Relaxed structures from a DFT study of Ga(iPr)3 adsorbed on bare Cu(111)

They can include metastable forms and reference structures, such as a clean host or a free molecule. Learned potentials proposed many of the starting structures, and made any amorphous part.

A slab (C9Cu108GaH21), relaxed in r2SCAN+rVV10 with the first 54 atoms held:
139
Lattice="13.0813 0 0 -6.5407 11.3288 0 0 0 30" pbc="T T F"
Cu 2.907 0 5
Cu 7.267 0 5
Cu 11.628 0 5
Cu 0.727 1.259 5
Cu 5.087 1.259 5
Cu 9.448 1.259 5
Cu -1.454 2.518 5
Cu 2.907 2.518 5
Cu 7.267 2.518 5
Cu 0.727 3.776 5
Cu 5.087 3.776 5
Cu 9.448 3.776 5
Cu -1.454 5.035 5
Cu 2.907 5.035 5
Cu 7.267 5.035 5
Cu -3.634 6.294 5
Cu 0.727 6.294 5
Cu 5.087 6.294 5
Cu -1.454 7.553 5
Cu 2.907 7.553 5
Cu 7.267 7.553 5
Cu -3.634 8.811 5
Cu 0.727 8.811 5
Cu 5.087 8.811 5
Cu -5.814 10.07 5
Cu -1.454 10.07 5
Cu 2.907 10.07 5
Cu 1.454 0 7.056
Cu 5.814 0 7.056
Cu 10.174 0 7.056
Cu -0.727 1.259 7.056
Cu 3.634 1.259 7.056
Cu 7.994 1.259 7.056
Cu 1.454 2.518 7.056
Cu 5.814 2.518 7.056
Cu 10.174 2.518 7.056
Cu -0.727 3.776 7.056
Cu 3.634 3.776 7.056
Cu 7.994 3.776 7.056
Cu -2.907 5.035 7.056
Cu 1.454 5.035 7.056
Cu 5.814 5.035 7.056
Cu -0.727 6.294 7.056
Cu 3.634 6.294 7.056
Cu 7.994 6.294 7.056
Cu -2.907 7.553 7.056
Cu 1.454 7.553 7.056
Cu 5.814 7.553 7.056
Cu -5.087 8.811 7.056
Cu -0.727 8.811 7.056
Cu 3.634 8.811 7.056
Cu -2.907 10.07 7.056
Cu 1.454 10.07 7.056
Cu 5.814 10.07 7.056
Cu 2.171 1.242 9.097
Cu 6.535 1.246 9.095
Cu 10.894 1.242 9.095
Cu -0.002 2.511 9.123
Cu 4.345 2.503 9.11
Cu 8.715 2.506 9.095
Cu 2.163 3.76 9.122
Cu 6.534 3.762 9.1
Cu 10.894 3.764 9.094
Cu 0 5.006 9.12
Cu 4.357 5.018 9.093
Cu 8.715 5.024 9.097
Cu -2.188 6.285 9.093
Cu 2.171 6.281 9.093
Cu 6.534 6.279 9.095
Cu -0.011 7.542 9.093
Cu 4.351 7.538 9.092
Cu 8.713 7.539 9.098
Cu -2.187 8.801 9.095
Cu 2.171 8.797 9.096
Cu 6.532 8.798 9.097
Cu -4.368 10.057 9.097
Cu -0.006 10.058 9.098
Cu 4.353 10.056 9.099
Cu -2.188 11.316 9.095
Cu 2.172 11.315 9.098
Cu 6.537 11.324 9.113
Cu 5.087 1.227 11.126
Cu 9.425 1.239 11.133
Cu 7.259 2.496 11.135
Cu 11.595 2.498 11.115
Cu 5.082 3.758 11.13
Cu 9.429 3.758 11.137
Cu -1.488 5.026 11.115
Cu 2.907 5.033 11.11
Cu 7.26 5.017 11.134
Cu 0.717 6.3 11.113
Cu 5.083 6.283 11.13
Cu 9.434 6.276 11.141
Cu -1.467 7.538 11.134
Cu 2.898 7.539 11.136
Cu 7.258 7.528 11.133
Cu -3.638 8.786 11.132
Cu 0.714 8.797 11.139
Cu 5.074 8.786 11.13
Cu -1.463 10.048 11.138
Cu 2.889 10.048 11.133
Cu 7.262 10.036 11.125
Cu -3.636 11.305 11.128
Cu 0.716 11.307 11.139
Cu 5.067 11.305 11.13
Cu 0.728 1.245 11.177
Cu 2.888 2.482 11.165
Cu 0.723 3.747 11.247
H 0.213 4.681 12.887
H 4.385 3.832 13.134
H 5.408 11.271 13.197
H -5.457 10.26 13.333
Ga 1.496 2.354 13.503
H 3.856 1.363 13.794
C 0.533 4.161 13.832
H 2.332 5.396 13.898
H -1.519 3.448 14.01
C 12.116 0.485 14.147
H 11.492 1.377 14.122
C 4.356 3.409 14.155
C 0.515 0.76 14.346
C 3.399 2.231 14.29
C -5.251 10.78 14.285
H -4.167 10.9 14.337
H 5.383 3.121 14.41
C 1.463 5.156 14.517
C -0.766 3.966 14.609
H 0.939 6.097 14.726
H 4.076 4.239 14.807
H -1.191 4.935 14.897
H 5.183 11.145 14.925
H -5.557 10.085 15.078
H 0.624 1.168 15.366
H -0.612 3.389 15.525
H 1.832 4.768 15.47
C 3.261 1.906 15.784
H 2.739 0.969 15.974
H 4.252 1.826 16.247
H 2.726 2.698 16.318

A slab (C9Cu108GaH21), relaxed in r2SCAN+rVV10 with the first 54 atoms held:
139
Lattice="13.0813 0 0 -6.5407 11.3288 0 0 0 30" pbc="T T F"
Cu 2.907 0 5
Cu 7.267 0 5
Cu 11.628 0 5
Cu 0.727 1.259 5
Cu 5.087 1.259 5
Cu 9.448 1.259 5
Cu -1.454 2.518 5
Cu 2.907 2.518 5
Cu 7.267 2.518 5
Cu 0.727 3.776 5
Cu 5.087 3.776 5
Cu 9.448 3.776 5
Cu -1.454 5.035 5
Cu 2.907 5.035 5
Cu 7.267 5.035 5
Cu -3.634 6.294 5
Cu 0.727 6.294 5
Cu 5.087 6.294 5
Cu -1.454 7.553 5
Cu 2.907 7.553 5
Cu 7.267 7.553 5
Cu -3.634 8.811 5
Cu 0.727 8.811 5
Cu 5.087 8.811 5
Cu -5.814 10.07 5
Cu -1.454 10.07 5
Cu 2.907 10.07 5
Cu 1.454 0 7.056
Cu 5.814 0 7.056
Cu 10.174 0 7.056
Cu -0.727 1.259 7.056
Cu 3.634 1.259 7.056
Cu 7.994 1.259 7.056
Cu 1.454 2.518 7.056
Cu 5.814 2.518 7.056
Cu 10.174 2.518 7.056
Cu -0.727 3.776 7.056
Cu 3.634 3.776 7.056
Cu 7.994 3.776 7.056
Cu -2.907 5.035 7.056
Cu 1.454 5.035 7.056
Cu 5.814 5.035 7.056
Cu -0.727 6.294 7.056
Cu 3.634 6.294 7.056
Cu 7.994 6.294 7.056
Cu -2.907 7.553 7.056
Cu 1.454 7.553 7.056
Cu 5.814 7.553 7.056
Cu -5.087 8.811 7.056
Cu -0.727 8.811 7.056
Cu 3.634 8.811 7.056
Cu -2.907 10.07 7.056
Cu 1.454 10.07 7.056
Cu 5.814 10.07 7.056
Cu 13.079 -0.001 9.112
Cu 2.167 1.245 9.116
Cu 6.535 1.247 9.099
Cu 10.893 1.24 9.091
Cu -0.002 2.506 9.134
Cu 4.348 2.505 9.103
Cu 8.717 2.503 9.096
Cu 2.164 3.765 9.118
Cu 6.536 3.762 9.097
Cu 10.895 3.764 9.093
Cu 0 5.01 9.113
Cu 4.356 5.02 9.094
Cu 8.713 5.023 9.099
Cu -2.188 6.286 9.093
Cu 2.175 6.279 9.096
Cu 6.534 6.279 9.097
Cu -0.011 7.544 9.091
Cu 4.353 7.535 9.096
Cu 8.711 7.538 9.096
Cu -2.189 8.803 9.095
Cu 2.173 8.797 9.098
Cu 6.528 8.793 9.09
Cu -4.369 10.06 9.098
Cu -0.005 10.058 9.096
Cu 4.353 10.051 9.094
Cu -2.183 11.32 9.097
Cu 2.174 11.313 9.098
Cu 5.087 1.24 11.134
Cu 9.427 1.234 11.142
Cu 7.263 2.5 11.131
Cu 11.58 2.488 11.113
Cu 5.087 3.767 11.125
Cu 9.428 3.76 11.139
Cu -1.487 5.027 11.109
Cu 2.915 5.025 11.128
Cu 7.258 5.018 11.138
Cu 0.721 6.307 11.104
Cu 5.081 6.277 11.141
Cu 9.433 6.277 11.141
Cu -1.468 7.539 11.133
Cu 2.903 7.538 11.136
Cu 7.256 7.528 11.136
Cu -3.643 8.783 11.13
Cu 0.718 8.799 11.137
Cu 5.073 8.786 11.136
Cu -1.455 10.047 11.135
Cu 2.894 10.047 11.14
Cu 7.249 10.024 11.106
Cu -3.622 11.3 11.12
Cu 0.718 11.308 11.137
Cu 5.055 11.3 11.121
Cu 0.723 1.238 11.211
Cu 2.898 2.505 11.169
Cu 0.724 3.75 11.224
H -0.03 4.567 12.784
H 0.331 0.25 12.969
H 4.979 2.252 13.296
H -3.768 11.013 13.436
Ga 1.605 2.532 13.521
H 2.038 5.635 13.7
C 0.39 4.194 13.766
C 0.848 0.653 13.877
H -1.52 3.186 14.088
C -4.567 11.003 14.193
C 4.581 2.095 14.311
H 3.538 3.955 14.342
C 1.165 5.388 14.314
H 0.529 6.282 14.349
H -4.939 9.972 14.251
H 4.429 1.021 14.433
C 3.316 2.903 14.55
C -0.866 3.907 14.586
H 11.953 1.139 14.681
H -1.446 4.827 14.734
C -0.217 0.618 14.973
H 5.377 2.394 15.005
H 6.051 10.909 15.2
H -4.096 11.237 15.15
H 1.522 5.203 15.33
H -0.621 3.509 15.574
H 0.145 1.07 15.901
C 2.889 2.775 16.019
H 2.729 1.73 16.296
H 1.968 3.317 16.251
H 3.67 3.165 16.684

A slab (C9Cu108GaH21), relaxed in r2SCAN+rVV10 with the first 54 atoms held:
139
Lattice="13.0813 0 0 -6.5407 11.3288 0 0 0 30" pbc="T T F"
Cu 2.907 0 5
Cu 7.267 0 5
Cu 11.628 0 5
Cu 0.727 1.259 5
Cu 5.087 1.259 5
Cu 9.448 1.259 5
Cu -1.454 2.518 5
Cu 2.907 2.518 5
Cu 7.267 2.518 5
Cu 0.727 3.776 5
Cu 5.087 3.776 5
Cu 9.448 3.776 5
Cu -1.454 5.035 5
Cu 2.907 5.035 5
Cu 7.267 5.035 5
Cu -3.634 6.294 5
Cu 0.727 6.294 5
Cu 5.087 6.294 5
Cu -1.454 7.553 5
Cu 2.907 7.553 5
Cu 7.267 7.553 5
Cu -3.634 8.811 5
Cu 0.727 8.811 5
Cu 5.087 8.811 5
Cu -5.814 10.07 5
Cu -1.454 10.07 5
Cu 2.907 10.07 5
Cu 1.454 0 7.056
Cu 5.814 0 7.056
Cu 10.174 0 7.056
Cu -0.727 1.259 7.056
Cu 3.634 1.259 7.056
Cu 7.994 1.259 7.056
Cu 1.454 2.518 7.056
Cu 5.814 2.518 7.056
Cu 10.174 2.518 7.056
Cu -0.727 3.776 7.056
Cu 3.634 3.776 7.056
Cu 7.994 3.776 7.056
Cu -2.907 5.035 7.056
Cu 1.454 5.035 7.056
Cu 5.814 5.035 7.056
Cu -0.727 6.294 7.056
Cu 3.634 6.294 7.056
Cu 7.994 6.294 7.056
Cu -2.907 7.553 7.056
Cu 1.454 7.553 7.056
Cu 5.814 7.553 7.056
Cu -5.087 8.811 7.056
Cu -0.727 8.811 7.056
Cu 3.634 8.811 7.056
Cu -2.907 10.07 7.056
Cu 1.454 10.07 7.056
Cu 5.814 10.07 7.056
Cu 6.533 1.246 9.097
Cu 10.889 1.241 9.09
Cu 2.172 1.25 9.096
Cu -0.008 2.508 9.097
Cu 4.355 2.507 9.097
Cu 8.713 2.499 9.093
Cu 2.177 3.765 9.091
Cu 6.534 3.762 9.1
Cu 10.899 3.777 9.113
Cu -0.015 5.02 9.117
Cu 4.356 5.024 9.096
Cu 8.713 5.019 9.092
Cu -2.182 6.279 9.136
Cu 2.169 6.281 9.105
Cu 6.536 6.281 9.098
Cu -0.014 7.539 9.116
Cu 4.354 7.538 9.101
Cu 8.714 7.542 9.093
Cu -2.182 8.786 9.113
Cu 2.177 8.793 9.098
Cu 6.534 8.799 9.098
Cu -4.368 10.062 9.095
Cu -0.007 10.056 9.094
Cu 4.354 10.056 9.096
Cu -2.191 11.321 9.09
Cu 2.172 11.312 9.094
Cu 6.532 11.315 9.097
Cu 0.719 1.232 11.133
Cu 5.078 1.247 11.136
Cu 9.433 1.235 11.135
Cu 2.905 2.495 11.138
Cu 7.253 2.496 11.14
Cu 11.614 2.469 11.102
Cu 0.745 3.746 11.12
Cu 9.412 3.749 11.114
Cu 5.078 3.756 11.139
Cu 2.908 5.008 11.127
Cu 7.247 5.013 11.143
Cu 5.081 6.272 11.134
Cu 9.401 6.273 11.116
Cu 2.906 7.536 11.139
Cu 7.248 7.537 11.141
Cu -3.665 8.802 11.117
Cu 0.728 8.803 11.119
Cu 5.079 8.796 11.134
Cu -1.465 10.082 11.103
Cu 2.901 10.056 11.134
Cu 7.254 10.053 11.142
Cu -3.648 11.315 11.134
Cu 0.721 11.317 11.132
Cu 5.076 11.305 11.136
Cu -1.454 5.021 11.22
Cu 0.721 6.276 11.169
Cu -1.458 7.532 11.215
H -1.874 4.039 12.812
H -2.168 8.367 12.92
H 2.713 7.174 13.295
Ga -0.57 6.305 13.514
H 0.426 3.372 13.575
H 0.066 9.366 13.552
C -1.47 4.457 13.78
C -1.647 8.028 13.854
C -0.448 3.421 14.238
H 9.559 5.036 14.246
H -0.89 2.417 14.262
H 1.599 5.249 14.324
C 2.276 7.27 14.302
C -0.745 9.185 14.268
H -1.317 10.119 14.349
H 1.923 8.298 14.402
C 1.184 6.239 14.537
H -3.547 7.152 14.489
C 10.381 4.467 14.684
H 10.021 3.444 14.846
C -2.776 7.827 14.863
H 3.105 7.134 15.009
H -3.258 8.786 15.087
H -0.077 3.64 15.243
H -0.283 9.002 15.241
H -2.481 4.896 15.666
H -2.405 7.42 15.808
C 0.741 6.275 16.007
H -0.055 5.561 16.234
H 0.38 7.266 16.29
H 1.583 6.041 16.671

A slab (C9Cu108GaH21), relaxed in r2SCAN+rVV10 with the first 54 atoms held:
139
Lattice="13.0813 0 0 -6.5407 11.3288 0 0 0 30" pbc="T T F"
Cu 2.907 0 5
Cu 7.267 0 5
Cu 11.628 0 5
Cu 0.727 1.259 5
Cu 5.087 1.259 5
Cu 9.448 1.259 5
Cu -1.454 2.518 5
Cu 2.907 2.518 5
Cu 7.267 2.518 5
Cu 0.727 3.776 5
Cu 5.087 3.776 5
Cu 9.448 3.776 5
Cu -1.454 5.035 5
Cu 2.907 5.035 5
Cu 7.267 5.035 5
Cu -3.634 6.294 5
Cu 0.727 6.294 5
Cu 5.087 6.294 5
Cu -1.454 7.553 5
Cu 2.907 7.553 5
Cu 7.267 7.553 5
Cu -3.634 8.811 5
Cu 0.727 8.811 5
Cu 5.087 8.811 5
Cu -5.814 10.07 5
Cu -1.454 10.07 5
Cu 2.907 10.07 5
Cu 1.454 0 7.056
Cu 5.814 0 7.056
Cu 10.174 0 7.056
Cu -0.727 1.259 7.056
Cu 3.634 1.259 7.056
Cu 7.994 1.259 7.056
Cu 1.454 2.518 7.056
Cu 5.814 2.518 7.056
Cu 10.174 2.518 7.056
Cu -0.727 3.776 7.056
Cu 3.634 3.776 7.056
Cu 7.994 3.776 7.056
Cu -2.907 5.035 7.056
Cu 1.454 5.035 7.056
Cu 5.814 5.035 7.056
Cu -0.727 6.294 7.056
Cu 3.634 6.294 7.056
Cu 7.994 6.294 7.056
Cu -2.907 7.553 7.056
Cu 1.454 7.553 7.056
Cu 5.814 7.553 7.056
Cu -5.087 8.811 7.056
Cu -0.727 8.811 7.056
Cu 3.634 8.811 7.056
Cu -2.907 10.07 7.056
Cu 1.454 10.07 7.056
Cu 5.814 10.07 7.056
Cu 6.531 1.246 9.094
Cu 10.894 1.245 9.095
Cu 2.173 1.25 9.093
Cu -0.008 2.505 9.098
Cu 4.349 2.507 9.093
Cu 8.711 2.503 9.092
Cu 2.173 3.767 9.095
Cu 6.531 3.762 9.096
Cu 10.892 3.763 9.098
Cu -0.008 5.022 9.098
Cu 4.354 5.023 9.098
Cu 8.713 5.021 9.099
Cu -2.184 6.289 9.114
Cu 2.172 6.281 9.095
Cu 6.532 6.28 9.098
Cu -0.01 7.536 9.097
Cu 4.355 7.54 9.095
Cu 8.714 7.536 9.095
Cu -2.183 8.805 9.123
Cu 2.164 8.797 9.11
Cu 6.535 8.8 9.094
Cu -4.368 10.058 9.094
Cu -0.017 10.054 9.122
Cu 4.354 10.056 9.1
Cu -2.18 11.3 9.12
Cu 2.177 11.312 9.093
Cu 6.534 11.318 9.097
Cu 0.712 1.242 11.141
Cu 9.444 1.248 11.13
Cu 5.076 1.265 11.114
Cu 2.893 2.503 11.134
Cu 7.258 2.504 11.136
Cu 11.619 2.494 11.133
Cu 0.722 3.752 11.133
Cu 5.074 3.762 11.14
Cu 9.434 3.752 11.131
Cu -1.46 5.003 11.128
Cu 2.897 5.013 11.138
Cu 7.249 5.013 11.133
Cu 0.724 6.27 11.128
Cu 5.076 6.272 11.139
Cu 9.427 6.271 11.129
Cu 2.907 7.52 11.124
Cu 7.244 7.533 11.132
Cu -3.666 8.794 11.116
Cu 5.079 8.79 11.135
Cu 2.902 10.052 11.13
Cu 7.248 10.052 11.137
Cu -3.669 11.32 11.115
Cu 0.729 11.327 11.109
Cu 5.079 11.311 11.134
Cu -1.453 7.539 11.177
Cu 0.707 8.776 11.164
Cu -1.457 10.042 11.248
H -1.91 11.014 12.887
H 2.211 10.081 13.142
H -3.387 6.322 13.202
H -1.202 5.234 13.333
Ga -0.691 8.648 13.502
H 1.65 7.609 13.788
C -1.61 10.48 13.831
H 6.759 0.343 13.905
H -3.68 9.819 14.001
C -3.196 6.843 14.16
H -3.799 7.75 14.157
C 2.187 9.645 14.157
C -0.968 5.75 14.281
H 0.119 5.842 14.321
C 1.21 8.483 14.289
C -1.708 7.078 14.35
H 3.212 9.335 14.395
C 5.886 0.118 14.524
C -2.915 10.317 14.602
H 5.383 1.069 14.741
H 1.93 10.47 14.825
H 9.485 6.171 14.931
H -3.317 11.296 14.891
H -1.283 5.064 15.079
H -1.582 7.481 15.37
H -2.778 9.735 15.518
H -0.294 11.042 15.473
C 1.07 8.151 15.782
H 0.537 7.219 15.966
H 2.062 8.055 16.241
H 0.547 8.947 16.322

A slab (C9Cu108GaH21), relaxed in r2SCAN+rVV10 with the first 54 atoms held:
139
Lattice="13.0813 0 0 -6.5407 11.3288 0 0 0 30" pbc="T T F"
Cu 2.907 0 5
Cu 7.267 0 5
Cu 11.628 0 5
Cu 0.727 1.259 5
Cu 5.087 1.259 5
Cu 9.448 1.259 5
Cu -1.454 2.518 5
Cu 2.907 2.518 5
Cu 7.267 2.518 5
Cu 0.727 3.776 5
Cu 5.087 3.776 5
Cu 9.448 3.776 5
Cu -1.454 5.035 5
Cu 2.907 5.035 5
Cu 7.267 5.035 5
Cu -3.634 6.294 5
Cu 0.727 6.294 5
Cu 5.087 6.294 5
Cu -1.454 7.553 5
Cu 2.907 7.553 5
Cu 7.267 7.553 5
Cu -3.634 8.811 5
Cu 0.727 8.811 5
Cu 5.087 8.811 5
Cu -5.814 10.07 5
Cu -1.454 10.07 5
Cu 2.907 10.07 5
Cu 1.454 0 7.056
Cu 5.814 0 7.056
Cu 10.174 0 7.056
Cu -0.727 1.259 7.056
Cu 3.634 1.259 7.056
Cu 7.994 1.259 7.056
Cu 1.454 2.518 7.056
Cu 5.814 2.518 7.056
Cu 10.174 2.518 7.056
Cu -0.727 3.776 7.056
Cu 3.634 3.776 7.056
Cu 7.994 3.776 7.056
Cu -2.907 5.035 7.056
Cu 1.454 5.035 7.056
Cu 5.814 5.035 7.056
Cu -0.727 6.294 7.056
Cu 3.634 6.294 7.056
Cu 7.994 6.294 7.056
Cu -2.907 7.553 7.056
Cu 1.454 7.553 7.056
Cu 5.814 7.553 7.056
Cu -5.087 8.811 7.056
Cu -0.727 8.811 7.056
Cu 3.634 8.811 7.056
Cu -2.907 10.07 7.056
Cu 1.454 10.07 7.056
Cu 5.814 10.07 7.056
Cu 2.174 1.247 9.099
Cu 6.532 1.24 9.094
Cu 10.896 1.252 9.106
Cu -0.014 2.503 9.109
Cu 4.356 2.503 9.095
Cu 8.715 2.507 9.098
Cu 2.173 3.763 9.095
Cu 6.535 3.763 9.101
Cu 10.9 3.773 9.121
Cu -0.02 5.023 9.119
Cu 4.355 5.021 9.098
Cu 8.714 5.014 9.104
Cu -2.18 6.27 9.117
Cu 2.178 6.279 9.093
Cu 6.534 6.281 9.1
Cu -0.005 7.54 9.093
Cu 4.352 7.538 9.096
Cu 8.713 7.54 9.093
Cu -2.19 8.801 9.093
Cu 2.173 8.796 9.096
Cu 6.531 8.8 9.094
Cu -4.368 10.06 9.096
Cu -0.007 10.056 9.097
Cu 4.35 10.056 9.096
Cu -2.186 11.315 9.097
Cu 2.174 11.317 9.101
Cu 6.531 11.318 9.101
Cu 0.725 1.233 11.127
Cu 5.075 1.236 11.137
Cu 9.426 1.233 11.135
Cu 2.906 2.498 11.132
Cu 7.245 2.486 11.122
Cu 0.737 3.756 11.122
Cu 5.071 3.755 11.136
Cu 2.901 5.017 11.137
Cu 7.248 5.014 11.129
Cu 0.736 6.288 11.116
Cu 5.072 6.274 11.136
Cu 9.42 6.29 11.113
Cu 2.899 7.535 11.139
Cu 7.249 7.54 11.131
Cu -1.459 7.556 11.113
Cu -3.645 8.796 11.134
Cu 0.72 8.798 11.137
Cu 5.074 8.787 11.132
Cu 2.891 10.046 11.132
Cu 7.26 10.043 11.131
Cu -1.463 10.054 11.14
Cu -3.639 11.306 11.134
Cu 0.713 11.307 11.139
Cu 5.072 11.298 11.125
Cu 11.607 2.504 11.18
Cu 9.444 3.74 11.161
Cu -1.474 5.002 11.245
H -1.022 5.987 12.883
H 7.912 5.028 13.143
H 0.466 1.314 13.2
H 11.361 0.211 13.335
Ga 10.839 3.627 13.503
H 8.509 2.569 13.793
C -1.334 5.462 13.828
H -3.174 6.639 13.868
H 0.74 4.821 14.028
C 0.271 1.833 14.158
H 0.867 2.745 14.155
C 7.95 4.598 14.161
C 11.131 0.727 14.284
H 10.043 0.814 14.329
C 11.863 2.06 14.348
C 8.94 3.448 14.292
H 6.931 4.278 14.408
C -2.302 6.432 14.497
C -0.037 5.314 14.617
H -1.81 7.392 14.702
H 8.202 5.431 14.821
H 0.675 1.164 14.929
H 0.352 6.299 14.906
H 11.453 0.044 15.08
H -1.348 2.466 15.366
H -2.668 6.041 15.45
H -0.18 4.736 15.534
C 9.085 3.122 15.785
H 9.631 2.197 15.972
H 8.095 3.014 16.245
H 9.598 3.925 16.323

A slab (C9Cu108GaH21), relaxed in r2SCAN+rVV10 with the first 54 atoms held:
139
Lattice="13.0813 0 0 -6.5407 11.3288 0 0 0 30" pbc="T T F"
Cu 2.907 0 5
Cu 7.267 0 5
Cu 11.628 0 5
Cu 0.727 1.259 5
Cu 5.087 1.259 5
Cu 9.448 1.259 5
Cu -1.454 2.518 5
Cu 2.907 2.518 5
Cu 7.267 2.518 5
Cu 0.727 3.776 5
Cu 5.087 3.776 5
Cu 9.448 3.776 5
Cu -1.454 5.035 5
Cu 2.907 5.035 5
Cu 7.267 5.035 5
Cu -3.634 6.294 5
Cu 0.727 6.294 5
Cu 5.087 6.294 5
Cu -1.454 7.553 5
Cu 2.907 7.553 5
Cu 7.267 7.553 5
Cu -3.634 8.811 5
Cu 0.727 8.811 5
Cu 5.087 8.811 5
Cu -5.814 10.07 5
Cu -1.454 10.07 5
Cu 2.907 10.07 5
Cu 1.454 0 7.056
Cu 5.814 0 7.056
Cu 10.174 0 7.056
Cu -0.727 1.259 7.056
Cu 3.634 1.259 7.056
Cu 7.994 1.259 7.056
Cu 1.454 2.518 7.056
Cu 5.814 2.518 7.056
Cu 10.174 2.518 7.056
Cu -0.727 3.776 7.056
Cu 3.634 3.776 7.056
Cu 7.994 3.776 7.056
Cu -2.907 5.035 7.056
Cu 1.454 5.035 7.056
Cu 5.814 5.035 7.056
Cu -0.727 6.294 7.056
Cu 3.634 6.294 7.056
Cu 7.994 6.294 7.056
Cu -2.907 7.553 7.056
Cu 1.454 7.553 7.056
Cu 5.814 7.553 7.056
Cu -5.087 8.811 7.056
Cu -0.727 8.811 7.056
Cu 3.634 8.811 7.056
Cu -2.907 10.07 7.056
Cu 1.454 10.07 7.056
Cu 5.814 10.07 7.056
Cu 2.172 1.246 9.099
Cu 6.539 1.238 9.108
Cu 10.892 1.245 9.091
Cu -0.01 2.503 9.098
Cu 4.354 2.504 9.099
Cu 8.713 2.501 9.1
Cu 2.173 3.759 9.097
Cu 6.534 3.761 9.099
Cu 10.894 3.758 9.093
Cu -0.007 5.026 9.101
Cu 4.355 5.023 9.094
Cu 8.715 5.022 9.094
Cu -2.182 6.284 9.101
Cu 2.17 6.281 9.095
Cu 6.533 6.284 9.096
Cu 4.35 7.543 9.091
Cu 8.712 7.539 9.096
Cu 0 7.551 9.115
Cu -2.183 8.799 9.1
Cu 2.153 8.807 9.14
Cu 6.536 8.8 9.095
Cu 0.009 10.043 9.139
Cu -4.367 10.062 9.094
Cu 4.348 10.059 9.103
Cu -2.182 11.315 9.096
Cu 2.17 11.313 9.08
Cu 6.526 11.316 9.104
Cu 0.72 1.245 11.136
Cu 5.078 1.241 11.137
Cu 9.447 1.245 11.133
Cu 2.898 2.496 11.141
Cu 7.25 2.512 11.134
Cu 11.613 2.499 11.146
Cu 0.715 3.749 11.133
Cu 5.074 3.759 11.135
Cu 9.443 3.765 11.126
Cu -1.469 5.007 11.131
Cu 2.904 5.004 11.123
Cu 7.259 5.027 11.126
Cu 0.717 6.256 11.129
Cu 5.082 6.271 11.136
Cu 9.434 6.275 11.133
Cu -1.478 7.528 11.131
Cu 2.922 7.523 11.112
Cu 7.257 7.536 11.141
Cu -3.658 8.797 11.124
Cu 5.086 8.785 11.12
Cu -1.478 10.074 11.124
Cu 7.256 10.053 11.132
Cu -3.649 11.314 11.138
Cu 2.895 10.066 11.152
Cu 0.741 11.318 11.169
Cu 5.078 11.325 11.153
Cu 0.689 8.746 11.346
Ga 9.265 0.107 13.29
C 0.452 8.367 13.333
H 7.381 2.831 13.367
H 0.646 6.199 13.558
H 2.19 7.062 13.622
H -1.612 7.705 13.619
H 1.047 9.245 13.617
H -1.425 9.463 13.617
H 5.724 11.023 13.597
H 4.023 9.197 13.655
C 1.132 7.126 13.893
C -0.944 8.525 13.913
H 6.286 0.568 14.001
H 8.989 3.244 13.976
C 8.058 2.729 14.232
C 3.863 10.08 14.286
C 5.205 10.767 14.53
C 8.26 1.271 14.59
C 6.924 0.595 14.894
H 1.07 7.125 14.992
H -0.897 8.511 15.014
H 11.633 0.364 15.105
H 7.577 3.279 15.052
H 5.877 10.112 15.099
H 0.498 10.898 15.252
H 8.903 1.213 15.479
H 2.274 9.142 15.469
C 3.227 9.655 15.606
H 6.373 1.151 15.662
H 3.893 8.971 16.145
H 3.051 10.513 16.261
